Relaxed structures from a DFT study of the aqueous cleavage of the Si-O bond of Si(OH)3-OSi(OH)3 (a cluster model of SiO2) by HF with H3O⁺; 3 further explicit waters, its parts already together

They can include metastable forms and fragments. Learned potentials proposed many of the starting structures.

The reactants' complex (1 F, 16 H, 11 O and 2 Si atoms, charge +1, singlet), relaxed in B3LYP-D4 in a continuum of water:
30
pbc="F F F"
O 2.718 1.553 -0.441
Si 2.414 0.938 1.031
O 3.808 0.856 1.868
O 1.375 1.851 1.922
O 1.678 -0.502 0.92
Si 0.653 -1.663 0.466
O -0.843 -1.373 1.057
O 0.686 -1.637 -1.18
O 1.047 -3.129 1.049
F -3.302 -0.11 -1.785
O 0.674 0.917 -2.155
O -1.558 1.643 -1.107
O -2.974 -2.051 -0.46
O -1.234 1.271 1.425
H -3.75 -2.251 0.091
H 4.602 0.502 1.439
H 1.606 2.768 2.133
H -1.067 -0.428 1.274
H 0.167 -2.288 -1.677
H 1.828 -3.587 0.703
H -2.251 0.969 -1.392
H 0.692 -0.06 -2.013
H 2.032 1.423 -1.141
H 0.766 1.064 -3.11
H -1.444 1.547 -0.096
H -0.671 1.383 -1.554
H -2.225 -1.863 0.166
H -3.178 -0.984 -1.184
H -1.897 1.636 2.031
H -0.351 1.607 1.719

The products' complex (1 F, 16 H, 11 O and 2 Si atoms, charge +1, singlet), relaxed in B3LYP-D4 in a continuum of water:
30
pbc="F F F"
O -3.813 -1.636 -0.279
Si -2.622 -0.531 -0.169
O -1.883 -0.517 -1.65
O -3.276 0.901 0.236
O -1.439 -0.886 0.892
Si 0.144 2.217 1.251
O -0.234 1.048 2.293
O -1.217 2.758 0.531
O 1.196 1.795 0.083
F 0.796 3.387 2.133
O 0.582 0.271 -1.979
O 2.178 -1.511 -1.102
O 0.203 -2.834 0.317
O 3.328 0.299 0.612
H -4.471 -1.71 0.429
H -2.42 -0.426 -2.453
H -2.66 1.657 0.365
H -0.682 0.254 1.897
H -1.175 3.358 -0.231
H 2.037 1.308 0.325
H 4.195 0.681 0.398
H 3.394 0.016 1.539
H -0.375 -0.05 -1.884
H 1.211 -0.507 -1.723
H 0.572 -3.284 1.092
H 2.732 -0.96 -0.495
H 0.976 -2.449 -0.159
H -0.802 -1.646 0.699
H 2.786 -1.961 -1.709
H 0.739 0.957 -1.26

An intermediate (1 F, 16 H, 11 O and 2 Si atoms, charge +1, singlet), relaxed in B3LYP-D4 in a continuum of water:
30
pbc="F F F"
O -1.963 2.678 0.906
Si -0.577 1.822 0.851
O 0.422 2.279 -0.376
O 0.257 2.088 2.234
O -0.841 0.253 0.595
Si -1.935 -0.835 0.014
O -2.781 -1.771 1.074
O -1.938 -1.183 -1.617
O -0.47 -2.119 0.127
F -3.196 0.282 -0.109
O 0.302 -0.874 -3.145
O 2.329 0.204 2.597
O 2.001 -1.235 0.383
O 1.829 0.399 -1.597
H -2.741 2.252 0.506
H 0.782 3.179 -0.404
H -0.228 2.164 3.071
H -2.317 -2.545 1.423
H -2.663 -0.766 -2.109
H -0.461 -2.849 -0.514
H 1.197 -0.088 -2.273
H 0.051 -0.385 -3.945
H 2.683 -1.924 0.343
H 1.671 0.931 2.542
H 3.192 0.644 2.633
H -0.537 -1.01 -2.638
H 0.474 -1.78 0.225
H 2.16 -0.719 1.23
H 1.317 1.165 -1.2
H 1.981 -0.257 -0.827

An intermediate (1 F, 16 H, 11 O and 2 Si atoms, charge +1, singlet), relaxed in B3LYP-D4 in a continuum of water:
30
pbc="F F F"
O -0.636 -1.645 -1.913
Si -0.581 -0.046 -1.621
O 0.773 0.631 -2.297
O -1.943 0.631 -2.271
O -0.541 0.387 -0.102
Si -0.533 0.511 1.595
O -0.518 -1.16 1.784
O 0.933 1.358 1.535
O -2.017 1.353 1.529
F -0.563 0.72 3.31
O 3.285 -1.469 -0.073
O 2.57 0.935 -0.374
O 0.876 -2.707 0.07
O -3.372 1.837 -0.457
H -0.074 -2.195 -1.309
H 1.057 0.369 -3.187
H -2.312 0.331 -3.116
H -0.514 -1.453 2.707
H 1.3 1.614 2.394
H -2.393 1.633 2.378
H -2.896 1.404 -1.239
H -2.774 1.644 0.437
H 2.442 -1.989 0.017
H 3.781 -1.624 0.746
H 0.841 -3.648 0.3
H 1.983 0.899 -1.188
H 0.368 -2.228 0.778
H -3.389 2.798 -0.619
H 2.904 -0.045 -0.226
H 1.942 1.151 0.415

An intermediate (1 F, 16 H, 11 O and 2 Si atoms, charge +1, singlet), relaxed in B3LYP-D4 in a continuum of water:
30
pbc="F F F"
O -2.257 -1.194 -0.536
Si -1.746 0.331 -0.444
O -1.015 0.723 -1.863
O -3.064 1.209 -0.082
O -0.594 0.459 0.778
Si 0.242 2.187 1.397
O 1.684 1.514 0.887
O -0.312 1.837 2.906
O -0.76 2.804 0.233
F 0.917 3.637 1.857
O 1.072 -1.098 -2.317
O -0.387 -3.065 -0.967
O 0.477 -1.914 1.345
O 2.312 -0.762 -0.092
H -1.63 -1.937 -0.739
H -0.649 1.621 -1.924
H -2.893 2.145 0.112
H 2.467 2.064 1.049
H -0.846 1.036 3.001
H -0.738 3.763 0.101
H 2.096 0.183 0.235
H 1.886 -0.87 -1.019
H 1.55 -1.054 -3.161
H 0.368 -0.411 -2.353
H 0.116 -2.567 0.699
H -0.589 -3.936 -1.34
H 0.535 -2.35 2.209
H -0.209 -0.406 1.112
H 1.762 -1.341 0.526
H 0.201 -2.607 -1.607
